Relaxed surfaces of TaMg2Cu3O6 (C2/m)

Miller indices refer to the conventional cell with roughly a = 5.3 Å, b = 9.3 Å, c = 6.0 Å, beta = 107.1°. A slab's termination, or an adsorbate's site, needn't be the most stable one. Unless it was free, the lattice is the bulk crystal's, which may come from another functional.

A (010) slab (9 Cu, 6 Mg, 18 O and 3 Ta atoms), relaxed in r2SCAN:
36
Lattice="5.3402 0 0 1.7829 5.7259 0 0 0 27.2187" pbc="T T F"
Mg 0 0 7.643
O 3.668 1.032 7.555
O 3.455 4.694 7.555
Cu 3.562 2.863 7.677
Ta 2.67 0 8.91
O 0.975 1.053 9.006
O 6.148 4.673 9.006
Cu 0.891 2.863 9.138
O 3.507 1.023 10.453
Cu 3.562 2.863 10.486
O 3.616 4.703 10.453
Mg 0 0 10.559
Mg 2.67 0 12.048
O 0.851 1.033 12.13
Cu 0.891 2.863 12.066
O 6.272 4.693 12.13
Ta 0 0 13.609
O 3.634 1.03 13.609
Cu 3.562 2.863 13.609
O 3.489 4.696 13.609
O 0.851 1.033 15.089
O 6.272 4.693 15.089
Mg 2.67 0 15.17
Cu 0.891 2.863 15.153
Mg 0 0 16.659
Cu 3.562 2.863 16.732
O 3.507 1.023 16.765
O 3.616 4.703 16.765
Cu 0.891 2.863 18.081
O 0.975 1.053 18.213
O 6.148 4.673 18.213
Ta 2.67 0 18.308
Cu 3.562 2.863 19.542
Mg 0 0 19.576
O 3.668 1.032 19.664
O 3.455 4.694 19.664

A (100) slab (12 Cu, 8 Mg, 24 O and 4 Ta atoms), relaxed in r2SCAN:
48
Lattice="5.997 0 0 0 9.2392 0 0 0 23.7738" pbc="T T F"
O 0.462 0 7.519
O 0.559 3.147 7.597
O 0.559 6.092 7.597
Cu 2.132 0 8.144
Mg 5.433 1.52 8.084
Cu 2.315 3.204 8.131
Cu 2.315 6.035 8.131
Mg 5.433 7.72 8.084
Ta 5.576 4.62 8.309
O 4.126 3.215 8.453
O 4.126 6.024 8.453
O 3.93 0 8.58
O 5.579 1.463 10.145
O 5.579 7.776 10.145
O 5.762 4.62 10.183
Ta 4.249 0 10.502
Cu 1.353 1.487 10.622
Mg 4.376 3.06 10.629
Mg 4.376 6.179 10.629
Cu 1.353 7.752 10.622
Cu 1.521 4.62 10.711
O 3.118 1.516 11.11
O 3.118 7.724 11.11
O 3.245 4.62 11.269
O 4.78 0 12.505
O 4.907 3.104 12.664
O 4.907 6.135 12.664
Cu 0.506 0 13.062
Mg 3.649 1.56 13.145
Mg 3.649 7.68 13.145
Cu 0.675 3.133 13.152
Cu 0.675 6.107 13.152
Ta 3.776 4.62 13.272
O 2.263 0 13.591
O 2.445 3.156 13.628
O 2.445 6.083 13.628
O 4.095 4.62 15.194
O 3.899 1.405 15.321
O 3.899 7.834 15.321
Ta 2.449 0 15.465
Cu 5.71 1.415 15.643
Cu 5.893 4.62 15.629
Cu 5.71 7.824 15.643
Mg 2.591 3.1 15.69
Mg 2.591 6.139 15.69
O 1.469 1.473 16.176
O 1.469 7.766 16.176
O 1.566 4.62 16.255

A (13-1) slab (12 Cu, 8 Mg, 24 O and 4 Ta atoms), relaxed in r2SCAN:
48
Lattice="6.7409 0 0 -2.5137 8.2241 0 0 0 23.7645" pbc="T T F"
O -0.475 1.874 7.542
O 0.949 4.71 7.577
O 2.383 7.517 7.594
Cu 3.297 0.014 8.131
Mg 1.198 2.874 8.093
Cu -0.551 5.553 8.069
Mg 2.598 5.565 8.081
Cu 4.752 2.678 8.187
Ta 6.476 0.118 8.278
O 4.602 6.453 8.417
O 1.655 0.763 8.465
O 3.2 3.55 8.64
O 2.434 5.659 10.139
O 6.309 0.21 10.155
O 1.039 2.973 10.154
Mg 1.487 0.989 10.598
Cu -0.551 3.734 10.649
Ta 2.82 3.761 10.572
Mg 4.309 6.434 10.593
Cu 0.869 6.49 10.629
Cu 4.76 1.033 10.68
O 3.231 1.887 11.141
O 4.593 4.487 11.128
O -0.673 7.28 11.219
O 2.386 3.978 12.545
O 0.996 1.148 12.623
O 3.862 6.771 12.636
Cu -0.533 2.002 13.084
Cu 0.844 4.769 13.136
Cu 2.264 7.524 13.115
Mg 2.74 2.045 13.167
Mg 4.145 4.825 13.172
Ta -1.107 7.498 13.192
O 3.188 0.061 13.611
O 4.659 2.825 13.609
O -0.72 5.599 13.625
O -1.487 7.709 15.125
O 2.573 2.271 15.299
O 3.853 4.806 15.347
Ta 4.492 2.916 15.487
Cu 6.216 0.356 15.577
Cu 0.93 3.02 15.633
Mg 3.029 0.161 15.672
Mg -0.884 5.694 15.683
Cu 2.264 5.706 15.696
O 4.702 1.161 16.223
O -0.669 3.741 16.17
O 0.765 6.548 16.187
